Relaxed structures from a DFT study of the Si-terminated fluorite NiSi2(111) / about 10 Å of melt-quenched TaN / Si-terminated fluorite NiSi2(111) junction

They can include metastable forms and reference structures, such as a clean host or a free molecule. Learned potentials proposed many of the starting structures, and made any amorphous part.

The stack (31 N, 48 Ni, 96 Si and 31 Ta atoms), relaxed in r2SCAN under constraints:
206
Lattice="7.6171 0 0 1.9043 9.8949 0 0 0 47" pbc="T T F"
Si 1.904 1.099 6.5
Si 5.713 1.099 6.5
Si 3.809 4.398 6.5
Si 7.617 4.398 6.5
Si 1.904 7.696 6.5
Si 5.713 7.696 6.5
Ni 0 0 7.277
Ni 3.809 0 7.277
Ni 1.904 3.298 7.277
Ni 5.713 3.298 7.277
Ni 3.809 6.597 7.277
Ni 7.617 6.597 7.277
Si 3.809 2.199 8.055
Si 7.617 2.199 8.055
Si 1.904 5.497 8.055
Si 5.713 5.497 8.055
Si 3.809 8.795 8.055
Si 7.617 8.795 8.055
Si 0 0 9.61
Si 3.809 0 9.61
Si 1.904 3.298 9.61
Si 5.713 3.298 9.61
Si 3.809 6.597 9.61
Si 7.617 6.597 9.61
Ni 3.809 2.199 10.387
Ni 7.617 2.199 10.387
Ni 1.904 5.497 10.387
Ni 5.713 5.497 10.387
Ni 3.809 8.795 10.387
Ni 7.617 8.795 10.387
Si 1.904 1.099 11.165
Si 5.713 1.099 11.165
Si 3.809 4.398 11.165
Si 7.617 4.398 11.165
Si 1.904 7.696 11.165
Si 5.713 7.696 11.165
Si 3.821 2.202 12.726
Si 7.62 2.186 12.723
Si 1.906 5.494 12.717
Si 5.72 5.49 12.72
Si 3.81 8.792 12.718
Si 7.617 8.791 12.714
Ni 1.917 1.098 13.481
Ni 5.718 1.085 13.51
Ni 3.814 4.41 13.493
Ni 7.624 4.377 13.483
Ni 1.902 7.693 13.474
Ni 5.711 7.691 13.483
Si 1.917 3.303 14.285
Si 5.713 3.3 14.278
Si 3.799 6.608 14.287
Si 7.617 6.583 14.251
Si 1.918 9.883 14.29
Si 5.709 9.883 14.311
Si 1.914 1.107 15.802
Si 7.627 4.391 15.841
Si 1.905 7.692 15.824
Si 5.698 7.677 15.822
Si 5.7 1.111 15.872
Si 3.791 4.433 15.857
Ni 7.613 6.576 16.521
Ni 1.931 3.293 16.564
Ni 5.687 3.338 16.555
Ni 3.786 6.639 16.578
Ni 1.935 9.884 16.577
Ni 5.683 9.883 16.609
Si 7.561 2.25 17.273
Si 7.628 8.738 17.269
Si 1.892 5.501 17.408
Si 5.686 5.514 17.384
Si 3.923 2.31 17.496
Si 3.798 8.735 17.56
Ta 1.927 1.231 18.579
Ta 3.984 6.539 19.33
Ta 7.233 6.69 19.319
Ta 6.202 9.808 19.274
Ta 9.345 9.017 19.39
N 6.096 0.798 19.504
N 5.565 7.913 19.508
N 1.799 6.974 19.581
N 7.341 4.597 19.718
Ta 7.247 2.543 19.808
N 3.865 4.528 19.818
Ta 1.773 4.779 20.14
N 1.61 2.567 20.428
Ta 5.625 4.943 21.013
Ta 3.628 2.741 21.083
N 5.729 2.821 21.257
N 6.982 6.586 21.413
N 9.37 9.158 21.4
N 4.247 6.584 21.474
Ta 5.886 0.683 21.606
Ta 5.786 8.196 21.643
Ta 1.215 0.867 21.708
N 1.808 5.698 21.928
Ta 2.628 7.676 22.363
N 4.243 9.132 22.602
N 6.905 9.315 22.944
N 7.373 1.521 22.966
Ta 3.5 4.94 22.986
Ta 7.716 5.841 23.14
N 5.667 4.965 23.176
N 3.567 2.965 23.267
Ta 3.58 0.921 23.456
Ta 5.888 2.832 23.554
N 8.741 7.628 23.792
N 3.554 6.699 24.161
N 1.766 4.784 24.446
Ta 4.159 8.578 24.617
Ta 0.291 0.911 24.83
Ta 7.043 8.298 24.764
Ta 5.196 5.745 25.156
N 3.764 0.002 25.321
N 1.547 2.242 25.28
N 7.301 6.135 25.262
Ta 3.164 3.482 25.487
Ta 7.81 3.975 25.452
Ta 1.841 6.602 25.458
N 5.5 3.46 25.576
Ta 5.189 1.313 26.19
N 2.909 8.766 26.164
N 5.342 7.527 26.41
N 3.701 5.156 26.607
N 7.138 1.201 26.778
N 3.261 2.058 27.312
Ta 4.952 9.575 27.308
Ta 1.023 2.51 27.437
Ta 6.967 6.487 27.435
Ta 9.012 9.185 27.418
Ta 5.419 4.094 27.519
N 7.409 4.458 27.459
N 1.472 6.764 27.6
Ta 3.623 7.01 27.592
N 6.962 9.385 27.71
Si 3.288 2.404 29.137
Si 1.457 5.884 29.266
Si 3.284 9.087 29.366
Si 7.013 2.476 29.489
Si 5.192 5.857 29.509
Si 7.026 9.103 29.479
Ni 1.44 3.586 30.089
Ni 5.11 3.582 30.142
Ni 7.063 0.221 30.218
Ni 3.248 0.288 30.198
Ni 7.122 6.873 30.185
Ni 3.301 6.876 30.275
Si 1.361 1.379 30.923
Si 5.152 1.373 30.902
Si 7.109 4.638 30.902
Si 3.261 4.663 30.969
Si 9.011 7.94 30.979
Si 5.193 7.986 30.991
Si 1.393 3.544 32.429
Si 7.084 0.232 32.504
Si 3.265 0.255 32.494
Si 5.153 3.551 32.459
Si 3.278 6.832 32.539
Si 7.107 6.839 32.489
Ni 1.367 1.345 33.292
Ni 5.181 1.344 33.269
Ni 3.273 4.633 33.328
Ni 7.087 4.62 33.257
Ni 5.199 7.935 33.312
Ni 8.995 7.928 33.328
Si 3.278 2.437 34.067
Si 7.083 2.436 34.062
Si 1.366 5.725 34.071
Si 5.191 5.727 34.066
Si 3.283 9.038 34.066
Si 7.096 9.043 34.066
Si 1.375 1.332 35.623
Si 5.184 1.332 35.623
Si 3.279 4.631 35.623
Si 7.088 4.631 35.623
Si 5.184 7.929 35.623
Si 8.992 7.929 35.623
Ni 3.279 2.432 36.4
Ni 7.088 2.432 36.4
Ni 1.375 5.73 36.4
Ni 5.184 5.73 36.4
Ni 3.279 9.028 36.4
Ni 7.088 9.028 36.4
Si 3.279 0.233 37.177
Si 7.088 0.233 37.177
Si 1.375 3.531 37.177
Si 5.184 3.531 37.177
Si 3.279 6.83 37.177
Si 7.088 6.83 37.177
Si 3.279 2.432 38.732
Si 7.088 2.432 38.732
Si 1.375 5.73 38.732
Si 5.184 5.73 38.732
Si 3.279 9.028 38.732
Si 7.088 9.028 38.732
Ni 3.279 0.233 39.51
Ni 7.088 0.233 39.51
Ni 1.375 3.531 39.51
Ni 5.184 3.531 39.51
Ni 3.279 6.83 39.51
Ni 7.088 6.83 39.51
Si 1.375 1.332 40.287
Si 5.184 1.332 40.287
Si 3.279 4.631 40.287
Si 7.088 4.631 40.287
Si 5.184 7.929 40.287
Si 8.992 7.929 40.287

The stack (31 N, 48 Ni, 96 Si and 31 Ta atoms), relaxed in r2SCAN under constraints:
206
Lattice="7.6171 0 0 1.9043 9.8949 0 0 0 47" pbc="T T F"
Si 1.904 1.099 6.5
Si 5.713 1.099 6.5
Si 3.809 4.398 6.5
Si 7.617 4.398 6.5
Si 1.904 7.696 6.5
Si 5.713 7.696 6.5
Ni 0 0 7.277
Ni 3.809 0 7.277
Ni 1.904 3.298 7.277
Ni 5.713 3.298 7.277
Ni 3.809 6.597 7.277
Ni 7.617 6.597 7.277
Si 3.809 2.199 8.055
Si 7.617 2.199 8.055
Si 1.904 5.497 8.055
Si 5.713 5.497 8.055
Si 3.809 8.795 8.055
Si 7.617 8.795 8.055
Si 0 0 9.61
Si 3.809 0 9.61
Si 1.904 3.298 9.61
Si 5.713 3.298 9.61
Si 3.809 6.597 9.61
Si 7.617 6.597 9.61
Ni 3.809 2.199 10.387
Ni 7.617 2.199 10.387
Ni 1.904 5.497 10.387
Ni 5.713 5.497 10.387
Ni 3.809 8.795 10.387
Ni 7.617 8.795 10.387
Si 1.904 1.099 11.165
Si 5.713 1.099 11.165
Si 3.809 4.398 11.165
Si 7.617 4.398 11.165
Si 1.904 7.696 11.165
Si 5.713 7.696 11.165
Si 3.817 2.208 12.72
Si 7.632 2.196 12.715
Si 1.884 5.494 12.732
Si 5.704 5.486 12.729
Si 3.82 8.797 12.722
Si 7.629 8.801 12.707
Ni 1.928 1.102 13.491
Ni 5.729 1.104 13.468
Ni 3.779 4.402 13.507
Ni 7.597 4.371 13.515
Ni 1.904 7.707 13.488
Ni 5.737 7.699 13.463
Si 3.829 6.612 14.244
Si 0.013 0.024 14.278
Si 1.895 3.293 14.341
Si 5.671 3.289 14.3
Si 7.619 6.583 14.264
Si 5.743 9.892 14.271
Si 1.969 1.119 15.838
Si 5.727 1.109 15.816
Si 1.9 7.719 15.826
Si 5.782 7.671 15.819
Si 3.778 4.419 15.892
Si 7.526 4.364 15.888
Ni 7.638 6.535 16.542
Ni 3.85 6.687 16.495
Ni 0.031 0.043 16.574
Ni 5.573 3.272 16.598
Ni 5.795 9.876 16.553
Ni 1.854 3.275 16.674
Si 1.991 5.526 17.214
Si 7.506 2.266 17.333
Si 7.679 8.721 17.318
Si 3.855 8.871 17.279
Si 5.657 5.473 17.516
Si 3.779 2.115 17.599
N 2.28 5.537 18.921
Ta 3.531 7.006 19.23
Ta 5.776 9.646 19.199
Ta 0.475 0.2 19.267
Ta 5.982 2.371 19.486
Ta 8.41 4.171 19.481
N 5.639 7.604 19.655
N 5.95 0.304 19.868
N 0.543 2.131 20.001
Ta 7.645 7.845 19.99
N 2.113 8.234 19.972
Ta 2.869 2.433 20.246
N 2.318 0.28 20.313
N 4.623 3.713 20.294
N 7.656 5.835 20.344
Ta 5.613 5.56 20.386
N 3.725 6.586 21.27
N 1.676 3.925 21.372
Ta 5.594 0.288 21.996
Ta 7.895 2.325 22.045
N 7.856 7.984 21.998
Ta 2.383 8.07 22.034
N 0.228 0.252 22.067
N 3.906 1.828 22.059
Ta 2.495 0.363 22.349
Ta 5.313 3.316 22.277
Ta 8.131 5.497 22.363
N 5.961 5.319 22.475
Ta 2.653 3.249 23.129
Ta 3.908 5.781 23.084
N 6.263 1.742 23.279
N 1.878 6.604 23.487
N 6.12 9.537 23.537
N 3.579 8.833 23.593
N 8.146 3.964 23.803
Ta 7.815 8.004 24.141
Ta 0.142 0.285 24.32
Ta 6.392 5.459 24.533
Ta 4.924 1.295 24.795
Ta 5.076 8.198 24.814
N 3.053 2.347 25.035
N 4.401 6.208 25.133
Ta 1.031 2.803 25.488
N 6.85 1.706 25.561
Ta 4.047 4.08 25.588
Ta 2.348 6.656 25.588
N 7.75 6.6 25.775
N 9.113 8.632 25.824
N 1.502 0.692 26.1
N 2.084 4.716 26.29
N 5.994 4.546 26.478
N 5.231 8.281 26.8
N 4.812 0.757 26.876
Ta 7.334 8.655 27.001
Ta 6.04 2.508 27.123
Ta 2.992 1.597 27.165
Ta 7.865 5.166 27.217
Ta 3.108 8.962 27.18
Ta 5.046 6.276 27.253
N 8.012 3.035 27.472
N 3.024 6.782 27.623
Ta 3.05 4.426 28.212
Si 0.992 3.13 29.116
Si 6.884 6.66 29.125
Si 8.744 9.812 29.067
Si 4.832 9.866 29.244
Si 4.91 3.228 29.437
Si 2.944 6.738 29.362
Ni 6.742 2.104 30.031
Ni 2.917 2.195 30.013
Ni 1.063 5.438 29.955
Ni 4.888 5.555 29.998
Ni 6.793 8.793 29.988
Ni 2.98 8.812 30.108
Si 4.834 1.05 30.775
Si 1.035 1.084 30.789
Si 6.793 4.361 30.757
Si 4.911 7.718 30.771
Si 8.663 7.7 30.77
Si 2.971 4.391 30.864
Si 2.947 2.175 32.322
Si 6.763 2.16 32.327
Si 4.887 5.504 32.307
Si 8.664 5.476 32.283
Si 6.781 8.78 32.31
Si 2.969 8.783 32.369
Ni 1.054 1.089 33.139
Ni 4.849 1.078 33.124
Ni 2.964 4.389 33.128
Ni 6.77 4.373 33.109
Ni 4.886 7.689 33.127
Ni 8.674 7.664 33.113
Si 1.053 3.284 33.899
Si 4.869 3.278 33.897
Si 2.974 6.589 33.894
Si 6.774 6.575 33.9
Si 4.86 9.877 33.904
Si 8.668 9.875 33.892
Si 1.062 1.083 35.45
Si 4.87 1.083 35.45
Si 2.966 4.382 35.45
Si 6.775 4.382 35.45
Si 4.87 7.68 35.45
Si 8.679 7.68 35.45
Ni 1.062 3.282 36.228
Ni 4.87 3.282 36.228
Ni 2.966 6.581 36.228
Ni 6.775 6.581 36.228
Ni 4.87 9.879 36.228
Ni 8.679 9.879 36.228
Si 2.966 2.183 37.005
Si 6.775 2.183 37.005
Si 1.062 5.481 37.005
Si 4.87 5.481 37.005
Si 2.966 8.779 37.005
Si 6.775 8.779 37.005
Si 1.062 3.282 38.56
Si 4.87 3.282 38.56
Si 2.966 6.581 38.56
Si 6.775 6.581 38.56
Si 4.87 9.879 38.56
Si 8.679 9.879 38.56
Ni 2.966 2.183 39.337
Ni 6.775 2.183 39.337
Ni 1.062 5.481 39.337
Ni 4.87 5.481 39.337
Ni 2.966 8.779 39.337
Ni 6.775 8.779 39.337
Si 1.062 1.083 40.115
Si 4.87 1.083 40.115
Si 2.966 4.382 40.115
Si 6.775 4.382 40.115
Si 4.87 7.68 40.115
Si 8.679 7.68 40.115

The stack (31 N, 48 Ni, 96 Si and 31 Ta atoms), relaxed in r2SCAN under constraints:
206
Lattice="7.6171 0 0 1.9043 9.8949 0 0 0 47" pbc="T T F"
Si 1.904 1.099 6.5
Si 5.713 1.099 6.5
Si 3.809 4.398 6.5
Si 7.617 4.398 6.5
Si 1.904 7.696 6.5
Si 5.713 7.696 6.5
Ni 0 0 7.277
Ni 3.809 0 7.277
Ni 1.904 3.298 7.277
Ni 5.713 3.298 7.277
Ni 3.809 6.597 7.277
Ni 7.617 6.597 7.277
Si 3.809 2.199 8.055
Si 7.617 2.199 8.055
Si 1.904 5.497 8.055
Si 5.713 5.497 8.055
Si 3.809 8.795 8.055
Si 7.617 8.795 8.055
Si 0 0 9.61
Si 3.809 0 9.61
Si 1.904 3.298 9.61
Si 5.713 3.298 9.61
Si 3.809 6.597 9.61
Si 7.617 6.597 9.61
Ni 3.809 2.199 10.387
Ni 7.617 2.199 10.387
Ni 1.904 5.497 10.387
Ni 5.713 5.497 10.387
Ni 3.809 8.795 10.387
Ni 7.617 8.795 10.387
Si 1.904 1.099 11.165
Si 5.713 1.099 11.165
Si 3.809 4.398 11.165
Si 7.617 4.398 11.165
Si 1.904 7.696 11.165
Si 5.713 7.696 11.165
Si 3.817 2.19 12.723
Si 7.626 2.199 12.723
Si 1.906 5.504 12.728
Si 5.717 5.499 12.718
Si 3.797 8.797 12.713
Si 7.604 8.812 12.707
Ni 1.909 1.082 13.499
Ni 5.73 1.105 13.516
Ni 3.821 4.38 13.496
Ni 7.618 4.404 13.486
Ni 1.873 7.723 13.476
Ni 5.709 7.706 13.468
Si 3.784 6.626 14.214
Si 1.892 3.293 14.277
Si 5.737 3.305 14.334
Si 7.601 6.613 14.268
Si 5.728 9.892 14.325
Si 1.908 9.893 14.37
Si 1.913 1.091 15.824
Si 7.631 4.402 15.843
Si 3.825 4.457 15.815
Si 1.829 7.743 15.848
Si 5.685 7.714 15.804
Si 5.746 1.112 15.861
Ni 3.73 6.632 16.449
Ni 7.556 6.59 16.54
Ni 1.895 3.296 16.554
Ni 5.749 9.873 16.63
Ni 0.019 0.054 16.701
Ni 5.795 3.329 16.678
Si 3.838 2.416 17.171
Si 1.826 5.523 17.344
Si 5.627 5.631 17.327
Si 7.666 2.307 17.644
Si 3.876 8.643 17.575
Si 7.556 8.586 17.645
Ta 2.259 1.169 18.649
Ta 5.35 1.219 18.805
Ta 3.452 6.564 19.138
Ta 1.827 9.299 19.264
Ta 6.058 4.67 19.638
Ta 8.248 6.655 19.556
N 3.821 0.427 19.848
Ta 5.46 8.324 19.816
N 5.623 2.739 20.131
N 2.336 2.559 20.187
N 4.147 5.018 20.161
N 1.123 0.43 20.449
Ta 7.73 2.278 20.391
N 7.992 4.48 20.535
N 6.453 6.646 20.59
Ta 2.39 4.312 20.946
N 8.435 8.489 20.917
Ta 2.727 0.928 21.728
Ta 2.775 7.971 21.727
Ta 4.865 6.088 21.89
N 4.99 8.419 21.853
Ta 6.545 0.349 22.116
Ta 5.107 2.945 22.15
N 4.673 0.834 22.248
Ta 7.268 7.528 22.389
N 7.132 2.36 22.491
Ta 7.753 4.256 22.698
N 3.784 4.564 22.66
N 2.978 9.686 22.916
N 6.572 5.79 23.32
N 1.457 7.223 23.252
Ta 2.788 3.129 23.758
Ta 4.489 8.565 23.924
Ta 3.018 6.09 24.09
N 6.431 0.422 24.195
N 4.745 2.684 24.19
N 1.456 4.721 24.242
N 6.56 8.423 24.194
Ta 0.733 1.216 24.367
Ta 4.438 0.688 24.628
Ta 8.774 8.514 24.871
Ta 6.193 6.534 25.187
N 3.07 7.728 25.294
N 4.528 5.213 25.394
N 2.382 1.928 25.51
N 7.2 2.592 25.488
Ta 5.43 3.399 25.897
Ta 1.176 3.676 25.969
N 0.358 0.028 26.196
N 7.77 7.649 26.368
N 5.039 1.237 26.64
N 6.92 4.971 26.567
N 2.148 5.274 26.882
N 5.106 7.462 26.866
Ta 3.503 8.69 27.24
Ta 7.113 1.391 27.281
Ta 3.999 5.7 27.291
Ta 3.161 1.998 27.371
Ta 6.341 9.055 27.39
Ta 8.137 6.126 27.514
N 4.38 3.68 27.737
N 1.059 2.685 27.834
Si 2.815 0.165 29.261
Si 6.495 0.098 29.411
Si 0.904 3.364 29.435
Si 2.774 6.923 29.359
Si 4.697 3.496 29.454
Si 6.525 6.824 29.46
Ni 8.498 5.644 30.122
Ni 4.627 5.718 30.148
Ni 2.785 9.039 30.148
Ni 2.851 2.334 30.249
Ni 6.572 2.363 30.188
Ni 6.541 8.965 30.227
Si 0.893 1.293 30.939
Si 2.78 4.553 30.881
Si 6.56 4.585 30.874
Si 8.489 7.865 30.902
Si 4.712 1.243 30.967
Si 4.641 7.896 30.955
Si 8.503 5.653 32.441
Si 2.8 2.355 32.505
Si 6.587 2.364 32.474
Si 4.67 5.673 32.456
Si 2.785 8.989 32.462
Si 6.578 8.968 32.507
Ni 6.583 4.574 33.248
Ni 8.504 7.864 33.24
Ni 0.878 1.279 33.284
Ni 4.701 1.26 33.311
Ni 2.782 4.561 33.265
Ni 4.673 7.868 33.287
Si 6.601 0.164 34.05
Si 0.871 3.478 34.034
Si 4.688 3.471 34.039
Si 2.778 6.756 34.043
Si 6.589 6.766 34.034
Si 2.78 0.173 34.05
Si 0.879 1.266 35.598
Si 4.688 1.266 35.598
Si 2.783 4.565 35.598
Si 6.592 4.565 35.598
Si 4.688 7.863 35.598
Si 8.496 7.863 35.598
Ni 2.783 0.167 36.375
Ni 6.592 0.167 36.375
Ni 0.879 3.465 36.375
Ni 4.688 3.465 36.375
Ni 2.783 6.763 36.375
Ni 6.592 6.763 36.375
Si 2.783 2.366 37.153
Si 6.592 2.366 37.153
Si 4.688 5.664 37.153
Si 8.496 5.664 37.153
Si 2.783 8.962 37.153
Si 6.592 8.962 37.153
Si 2.783 0.167 38.707
Si 6.592 0.167 38.707
Si 0.879 3.465 38.707
Si 4.688 3.465 38.707
Si 2.783 6.763 38.707
Si 6.592 6.763 38.707
Ni 2.783 2.366 39.485
Ni 6.592 2.366 39.485
Ni 4.688 5.664 39.485
Ni 8.496 5.664 39.485
Ni 2.783 8.962 39.485
Ni 6.592 8.962 39.485
Si 0.879 1.266 40.262
Si 4.688 1.266 40.262
Si 2.783 4.565 40.262
Si 6.592 4.565 40.262
Si 4.688 7.863 40.262
Si 8.496 7.863 40.262

One of the parted halves (31 N, 30 Ni, 60 Si and 31 Ta atoms), relaxed in r2SCAN with the first 36 atoms held:
152
Lattice="7.6171 0 0 1.9043 9.8949 0 0 0 47" pbc="T T F"
Si 1.904 1.099 6.5
Si 5.713 1.099 6.5
Si 3.809 4.398 6.5
Si 7.617 4.398 6.5
Si 1.904 7.696 6.5
Si 5.713 7.696 6.5
Ni 0 0 7.277
Ni 3.809 0 7.277
Ni 1.904 3.298 7.277
Ni 5.713 3.298 7.277
Ni 3.809 6.597 7.277
Ni 7.617 6.597 7.277
Si 3.809 2.199 8.055
Si 7.617 2.199 8.055
Si 1.904 5.497 8.055
Si 5.713 5.497 8.055
Si 3.809 8.795 8.055
Si 7.617 8.795 8.055
Si 0 0 9.61
Si 3.809 0 9.61
Si 1.904 3.298 9.61
Si 5.713 3.298 9.61
Si 3.809 6.597 9.61
Si 7.617 6.597 9.61
Ni 3.809 2.199 10.387
Ni 7.617 2.199 10.387
Ni 1.904 5.497 10.387
Ni 5.713 5.497 10.387
Ni 3.809 8.795 10.387
Ni 7.617 8.795 10.387
Si 1.904 1.099 11.165
Si 5.713 1.099 11.165
Si 3.809 4.398 11.165
Si 7.617 4.398 11.165
Si 1.904 7.696 11.165
Si 5.713 7.696 11.165
Si 3.822 2.204 12.726
Si 7.622 2.188 12.723
Si 1.907 5.496 12.717
Si 5.721 5.492 12.72
Si 3.811 8.794 12.718
Si 7.619 8.793 12.714
Ni 1.918 1.1 13.481
Ni 5.72 1.087 13.51
Ni 3.816 4.412 13.493
Ni 7.626 4.38 13.483
Ni 1.903 7.695 13.474
Ni 5.713 7.693 13.483
Si 1.918 3.305 14.285
Si 5.715 3.302 14.277
Si 3.8 6.61 14.287
Si 7.619 6.586 14.251
Si 1.92 9.886 14.29
Si 5.71 9.886 14.31
Si 1.916 1.111 15.802
Si 7.63 4.395 15.841
Si 1.908 7.696 15.824
Si 5.7 7.681 15.822
Si 5.703 1.116 15.871
Si 3.793 4.437 15.857
Ni 7.616 6.58 16.521
Ni 1.933 3.298 16.564
Ni 5.69 3.342 16.554
Ni 3.789 6.644 16.578
Ni 1.938 9.889 16.577
Ni 5.686 9.888 16.607
Si 7.563 2.254 17.275
Si 7.631 8.742 17.267
Si 1.895 5.505 17.408
Si 5.689 5.518 17.383
Si 3.925 2.315 17.496
Si 3.801 8.742 17.561
Ta 1.93 1.239 18.58
Ta 3.986 6.543 19.327
Ta 7.236 6.696 19.319
Ta 6.206 9.813 19.27
Ta 9.345 9.027 19.393
N 6.097 0.808 19.506
N 5.567 7.919 19.505
N 1.803 6.985 19.583
N 7.343 4.603 19.719
Ta 7.25 2.551 19.811
N 3.871 4.533 19.814
Ta 1.776 4.784 20.137
N 1.611 2.573 20.429
Ta 5.627 4.949 21.015
Ta 3.629 2.75 21.08
N 5.731 2.83 21.262
N 6.985 6.593 21.411
N 9.372 9.171 21.402
N 4.25 6.588 21.471
Ta 5.888 0.696 21.608
Ta 5.788 8.204 21.64
Ta 1.21 0.881 21.721
N 1.807 5.703 21.923
Ta 2.627 7.678 22.352
N 4.246 9.14 22.592
N 6.906 9.325 22.938
N 7.368 1.528 22.982
Ta 3.498 4.943 22.984
Ta 7.719 5.854 23.14
N 5.666 4.973 23.177
N 3.56 2.969 23.27
Ta 3.581 0.928 23.449
Ta 5.881 2.843 23.566
N 8.747 7.638 23.79
N 3.552 6.708 24.147
N 1.757 4.79 24.437
Ta 4.158 8.586 24.602
Ta 0.278 0.903 24.846
Ta 7.056 8.311 24.764
Ta 5.19 5.769 25.147
N 3.758 0.017 25.315
N 1.528 2.25 25.302
N 7.297 6.156 25.265
Ta 7.797 3.98 25.444
Ta 3.148 3.498 25.496
Ta 1.856 6.607 25.458
N 5.483 3.474 25.593
N 2.854 8.795 26.084
Ta 5.184 1.318 26.212
N 5.318 7.557 26.409
N 3.686 5.189 26.596
N 7.129 1.207 26.819
N 3.255 2.091 27.328
Ta 4.946 9.564 27.284
Ta 1.019 2.502 27.442
N 7.405 4.472 27.416
Ta 6.976 6.522 27.41
Ta 8.958 9.146 27.35
Ta 5.42 4.152 27.528
N 1.495 6.775 27.606
Ta 3.633 6.992 27.619
N 6.93 9.378 27.716
Si 3.316 2.486 29.139
Si 1.435 6.005 29.313
Si 3.243 9.177 29.371
Si 6.978 2.586 29.489
Si 5.207 5.951 29.547
Si 7.036 9.225 29.512
Ni 1.413 3.703 29.913
Ni 3.228 0.381 30.116
Ni 7.048 0.373 30.123
Ni 5.118 3.697 30.065
Ni 7.114 6.999 30.133
Ni 3.287 6.989 30.244
Si 1.363 1.537 30.579
Si 3.221 4.752 30.646
Si 7.136 4.771 30.685
Si 5.099 1.497 30.758
Si 5.182 8.115 30.822
Si 8.992 8.1 30.807

One of the parted halves (18 Ni and 36 Si atoms), relaxed in r2SCAN with the first 36 atoms held:
54
Lattice="7.6171 0 0 1.9043 9.8949 0 0 0 47" pbc="T T F"
Si 1.375 1.332 35.623
Si 5.184 1.332 35.623
Si 3.279 4.631 35.623
Si 7.088 4.631 35.623
Si 5.184 7.929 35.623
Si 8.992 7.929 35.623
Ni 3.279 2.432 36.4
Ni 7.088 2.432 36.4
Ni 1.375 5.73 36.4
Ni 5.184 5.73 36.4
Ni 3.279 9.028 36.4
Ni 7.088 9.028 36.4
Si 3.279 0.233 37.177
Si 7.088 0.233 37.177
Si 1.375 3.531 37.177
Si 5.184 3.531 37.177
Si 3.279 6.83 37.177
Si 7.088 6.83 37.177
Si 3.279 2.432 38.732
Si 7.088 2.432 38.732
Si 1.375 5.73 38.732
Si 5.184 5.73 38.732
Si 3.279 9.028 38.732
Si 7.088 9.028 38.732
Ni 3.279 0.233 39.51
Ni 7.088 0.233 39.51
Ni 1.375 3.531 39.51
Ni 5.184 3.531 39.51
Ni 3.279 6.83 39.51
Ni 7.088 6.83 39.51
Si 1.375 1.332 40.287
Si 5.184 1.332 40.287
Si 3.279 4.631 40.287
Si 7.088 4.631 40.287
Si 5.184 7.929 40.287
Si 8.992 7.929 40.287
Si 3.282 0.231 32.632
Si 7.091 0.231 32.632
Si 1.378 3.53 32.632
Si 5.186 3.53 32.633
Si 3.282 6.828 32.633
Si 7.09 6.828 32.632
Ni 1.379 1.329 33.337
Ni 5.188 1.329 33.336
Ni 3.283 4.628 33.336
Ni 7.091 4.628 33.337
Ni 5.187 7.926 33.336
Ni 8.996 7.926 33.336
Si 3.284 2.428 34.034
Si 7.093 2.428 34.034
Si 1.38 5.726 34.034
Si 5.188 5.726 34.035
Si 3.284 9.025 34.035
Si 7.093 9.025 34.034
